Relaxed crystal structures

KCr3(SO4)2(OH)6 (R-3m), relaxed in r2SCAN+U:
{"group": "R-3m", "cell": {"a": 7.245, "c": 17.182}, "sites": [["K", "3a", 0, 0, 0], ["Cr", "9d", 0.5, 0, 0.5], ["H", "18h", 0.1358, 0.8642, 0.5557], ["S", "6c", 0, 0, 0.3055], ["O", "6c", 0, 0, 0.3904], ["O", "18h", 0.1119, 0.8881, 0.7232], ["O", "18h", 0.1277, 0.8723, 0.1354]]}

CrO(OH) (Pnma), relaxed in r2SCAN+U:
{"group": "Pbnm", "cell": {"a": 4.445, "b": 9.823, "c": 2.992}, "sites": [["Cr", "4c", 0.0458, 0.8604, 0.25], ["O", "4c", 0.6955, 0.1942, 0.25], ["O", "4c", 0.2043, 0.0568, 0.25], ["H", "4c", 0.4157, 0.0947, 0.25]]}

CrO(OH) (Pmn21), relaxed in HSE06:
{"group": "Pmn2_1", "cell": {"a": 2.951, "b": 4.33, "c": 4.864}, "sites": [["Cr", "2a", 0, 0.2666, 0], ["O", "2a", 0, 0.4901, 0.3494], ["O", "2a", 0, 0.0101, 0.6453], ["H", "2a", 0, 0.1991, 0.5199]]}

CrO(OH) (R3m), relaxed in r2SCAN+U:
{"group": "R3m", "cell": {"a": 2.988, "c": 13.489}, "sites": [["Cr", "3a", 0, 0, 0], ["O", "3a", 0, 0, 0.4107], ["O", "3a", 0, 0, 0.5957], ["H", "3a", 0, 0, 0.488]]}

Al5CrO6(OH)6 (Pm), relaxed in r2SCAN+U:
{"group": "Pm", "cell": {"a": 4.741, "b": 8.577, "c": 4.242, "beta": 89.89}, "sites": [["Cr", "1a", 0, 0, 0.268], ["Al", "2c", 0.0061, 0.3356, 0.2798], ["Al", "1b", 0.506, 0.5, 0.7253], ["Al", "2c", 0.5019, 0.1692, 0.7281], ["O", "1a", 0.3528, 0, 0.5063], ["O", "2c", 0.3462, 0.3347, 0.5017], ["O", "1b", 0.8463, 0.5, 0.5033], ["O", "2c", 0.844, 0.1736, 0.5103], ["O", "1a", 0.6395, 0, 0.0002], ["O", "2c", 0.6497, 0.3345, 0.002], ["O", "1b", 0.15, 0.5, 1.0044], ["O", "2c", 0.1521, 0.1752, 0.9974], ["H", "1a", 0.5163, 0, 0.1986], ["H", "2c", 0.5231, 0.3352, 0.1957], ["H", "1b", 0.0234, 0.5, 0.8117], ["H", "2c", 0.0213, 0.1747, 0.805]]}

Al3CrO5(OH)2 (Cc), relaxed in r2SCAN+U:
{"group": "Cc", "cell": {"a": 11.924, "b": 4.876, "c": 7.028, "beta": 96.21}, "sites": [["Cr", "4a", 0.86, -0.001, 0.29], ["Al", "4a", 0.1383, -0.0079, 0.7025], ["Al", "4a", 0.9169, 0.511, 0.1223], ["Al", "4a", 0.082, 0.5038, 0.8837], ["O", "4a", 0.0025, 0.8083, 0.2459], ["O", "4a", 0.9333, 0.3548, 0.3799], ["O", "4a", 0.0668, 0.3447, 0.1219], ["O", "4a", 0.8463, 0.8144, 0.5382], ["O", "4a", 0.149, 0.8312, 0.9606], ["O", "4a", 0.7835, 0.3243, 0.6651], ["O", "4a", 0.2122, 0.3135, 0.8356], ["H", "4a", 0.7583, 0.7503, 0.5044], ["H", "4a", 0.7433, 0.2531, 0.4741]]}

Al7CrO10(OH)4 (P1), relaxed in r2SCAN+U:
{"group": "P1", "cell": {"a": 8.548, "b": 4.757, "c": 5.137, "alpha": 89.91, "beta": 91.92, "gamma": 73.81}, "sites": [["Cr", "1a", 0.4243, 0.2879, 0.5607], ["Al", "1a", 0.9886, 0.0094, 0.9534], ["Al", "1a", 0.1518, 0.4311, 0.8984], ["Al", "1a", 0.7164, 0.1325, 0.2591], ["Al", "1a", 0.9898, 0.5126, 0.4536], ["Al", "1a", 0.1548, 0.9274, 0.395], ["Al", "1a", 0.4297, 0.7801, 0.0835], ["Al", "1a", 0.725, 0.634, 0.7987], ["O", "1a", 0.0712, 0.2753, 0.1764], ["O", "1a", 0.206, 0.7447, 0.0541], ["O", "1a", 0.9372, 0.88, 0.2944], ["O", "1a", 0.3609, 0.1705, 0.912], ["O", "1a", 0.5002, 0.6103, 0.75], ["O", "1a", 0.6538, 0.0213, 0.5971], ["O", "1a", 0.7793, 0.4642, 0.4503], ["O", "1a", 0.0717, 0.1628, 0.6751], ["O", "1a", 0.1996, 0.5615, 0.5563], ["O", "1a", 0.9374, 0.6886, 0.7977], ["O", "1a", 0.3628, 0.9619, 0.3984], ["O", "1a", 0.5042, 0.4004, 0.2357], ["O", "1a", 0.6447, 0.8306, 0.1002], ["O", "1a", 0.7831, 0.2621, 0.9478], ["H", "1a", 0.4458, 0.7624, 0.6069], ["H", "1a", 0.7176, 0.6183, 0.3129], ["H", "1a", 0.426, 0.2672, 0.0478], ["H", "1a", 0.7047, 0.1277, 0.7351]]}

Al5CrO8(OH)2 (P1), relaxed in r2SCAN+U:
{"group": "P1", "cell": {"a": 6.468, "b": 4.774, "c": 5.153, "alpha": 89.89, "beta": 78.17, "gamma": 68.24}, "sites": [["Cr", "1a", 0.596, 0.202, 0.389], ["Al", "1a", 0.9818, 0.0123, 0.9574], ["Al", "1a", 0.2075, 0.4048, 0.8374], ["Al", "1a", 0.9851, 0.5157, 0.4603], ["Al", "1a", 0.2131, 0.8981, 0.3312], ["Al", "1a", 0.5988, 0.698, 0.9073], ["O", "1a", 0.0956, 0.2637, 0.148], ["O", "1a", 0.2854, 0.7066, 0.9689], ["O", "1a", 0.9158, 0.8896, 0.3182], ["O", "1a", 0.5021, 0.0995, 0.7648], ["O", "1a", 0.6868, 0.522, 0.5444], ["O", "1a", 0.098, 0.1506, 0.6454], ["O", "1a", 0.2784, 0.5222, 0.4749], ["O", "1a", 0.9081, 0.7049, 0.8235], ["O", "1a", 0.5048, 0.8925, 0.2496], ["O", "1a", 0.6938, 0.3096, 0.0289], ["H", "1a", 0.6046, 0.6862, 0.4221], ["H", "1a", 0.5873, 0.1897, 0.8754]]}

Al6CrGeO11(OH)3 (P1), relaxed in r2SCAN+U:
{"group": "P1", "cell": {"a": 8.558, "b": 4.737, "c": 5.142, "alpha": 91.22, "beta": 92.41, "gamma": 74.26}, "sites": [["Cr", "1a", 0.4243, 0.2879, 0.5607], ["Al", "1a", 0.9958, 0.0024, 0.9483], ["Al", "1a", 0.1536, 0.4254, 0.8933], ["Ge", "1a", 0.7226, 0.1434, 0.265], ["Al", "1a", 0.9841, 0.5034, 0.4476], ["Al", "1a", 0.1604, 0.918, 0.3927], ["Al", "1a", 0.4388, 0.7824, 0.0851], ["Al", "1a", 0.73, 0.6254, 0.7901], ["O", "1a", 0.0747, 0.2681, 0.1728], ["O", "1a", 0.21, 0.738, 0.0538], ["O", "1a", 0.9401, 0.8717, 0.2894], ["O", "1a", 0.3622, 0.1694, 0.9081], ["O", "1a", 0.5033, 0.6074, 0.7521], ["O", "1a", 0.6538, 0.0182, 0.5928], ["O", "1a", 0.7878, 0.4315, 0.4669], ["O", "1a", 0.0794, 0.1518, 0.6747], ["O", "1a", 0.2015, 0.5559, 0.5527], ["O", "1a", 0.9406, 0.6845, 0.7922], ["O", "1a", 0.3671, 0.9579, 0.3976], ["O", "1a", 0.5075, 0.4021, 0.2386], ["O", "1a", 0.6465, 0.8506, 0.0836], ["O", "1a", 0.7888, 0.2584, 0.9521], ["H", "1a", 0.4519, 0.7581, 0.6108], ["H", "1a", 0.4267, 0.2667, 0.0414], ["H", "1a", 0.7059, 0.1226, 0.7324]]}

Al7CrO10(OH)4 (P21), relaxed in r2SCAN+U:
{"group": "P2_1", "cell": {"a": 16.456, "b": 4.758, "c": 5.134, "beta": 91.99}, "sites": [["Cr", "2a", 0.2821, 0, 0.1825], ["Al", "2a", 0.8518, 0.0023, 0.9832], ["Al", "2a", 0.9372, 0.503, 0.9263], ["Al", "2a", 0.0636, 0.5061, 0.5738], ["Al", "2a", 0.1463, 0.0086, 0.5188], ["Al", "2a", 0.4256, 0.9903, 0.8758], ["Al", "2a", 0.5679, 0.9938, 0.5799], ["Al", "2a", 0.7147, 0.9952, 0.2942], ["O", "2a", 0.0411, 0.35, 0.9199], ["O", "2a", 0.1048, 0.8103, 0.7962], ["O", "2a", 0.1738, 0.3483, 0.6758], ["O", "2a", 0.2504, 0.8503, 0.5336], ["O", "2a", 0.3206, 0.3593, 0.3712], ["O", "2a", 0.3962, 0.8485, 0.2168], ["O", "2a", 0.4636, 0.3488, 0.0769], ["O", "2a", 0.0406, 0.1595, 0.422], ["O", "2a", 0.1058, 0.6984, 0.2967], ["O", "2a", 0.1701, 0.1589, 0.1773], ["O", "2a", 0.2515, 0.6433, 0.0208], ["O", "2a", 0.3221, 0.1541, 0.8575], ["O", "2a", 0.3922, 0.6522, 0.7211], ["O", "2a", 0.4642, 0.1519, 0.5723], ["H", "2a", 0.2824, 0.9794, 0.6678], ["H", "2a", 0.2935, 0.4848, 0.2285], ["H", "2a", 0.4232, 0.9765, 0.3534], ["H", "2a", 0.4356, 0.4744, 0.9414]]}

Al5CrO6(OH)6 (P21/m), relaxed in r2SCAN+U:
{"group": "P2_1/m", "cell": {"a": 4.405, "b": 8.601, "c": 9.495, "beta": 89.82}, "sites": [["Cr", "2e", 0.0422, 0.25, 0.8595], ["Al", "4f", 0.0466, 0.584, 0.8535], ["Al", "2e", 0.4504, 0.25, 0.3568], ["Al", "4f", 0.4522, 0.5825, 0.3582], ["O", "2e", 0.7078, 0.25, 0.1993], ["O", "4f", 0.703, 0.5771, 0.201], ["O", "2e", 0.7877, 0.25, 0.6923], ["O", "4f", 0.7927, 0.5834, 0.6965], ["O", "2e", 0.1966, 0.25, 0.0603], ["O", "4f", 0.2012, 0.5763, 0.0526], ["O", "2e", 0.3027, 0.25, 0.5539], ["O", "4f", 0.3058, 0.5838, 0.554], ["H", "2e", 0.4114, 0.25, 0.094], ["H", "4f", 0.4129, 0.5779, 0.0898], ["H", "2e", 0.0889, 0.25, 0.5888], ["H", "4f", 0.0921, 0.5836, 0.5887]]}

Al5CrO6(OH)6 (Cm), relaxed in r2SCAN+U:
{"group": "Cm", "cell": {"a": 12.097, "b": 8.656, "c": 3.749, "beta": 89.89}, "sites": [["Cr", "2a", 0.68, 0, 0.25], ["Al", "4b", 0.6826, 0.3352, 0.2505], ["Al", "2a", 0.3188, 0, 0.7495], ["Al", "4b", 0.3192, 0.3321, 0.7496], ["O", "2a", 0.2909, 0, 0.2492], ["O", "4b", 0.2918, 0.3294, 0.2492], ["O", "2a", 0.7134, 0, 0.7507], ["O", "4b", 0.7107, 0.3337, 0.7497], ["O", "2a", 0.081, 0, 0.255], ["O", "4b", 0.0758, 0.3218, 0.2568], ["O", "2a", 0.9203, 0, 0.753], ["O", "4b", 0.9204, 0.3335, 0.7523], ["H", "2a", 0.0239, 0, 0.0681], ["H", "4b", 0.0206, 0.3237, 0.0631], ["H", "2a", 0.9785, 0, 0.5679], ["H", "4b", 0.9777, 0.3313, 0.5629]]}
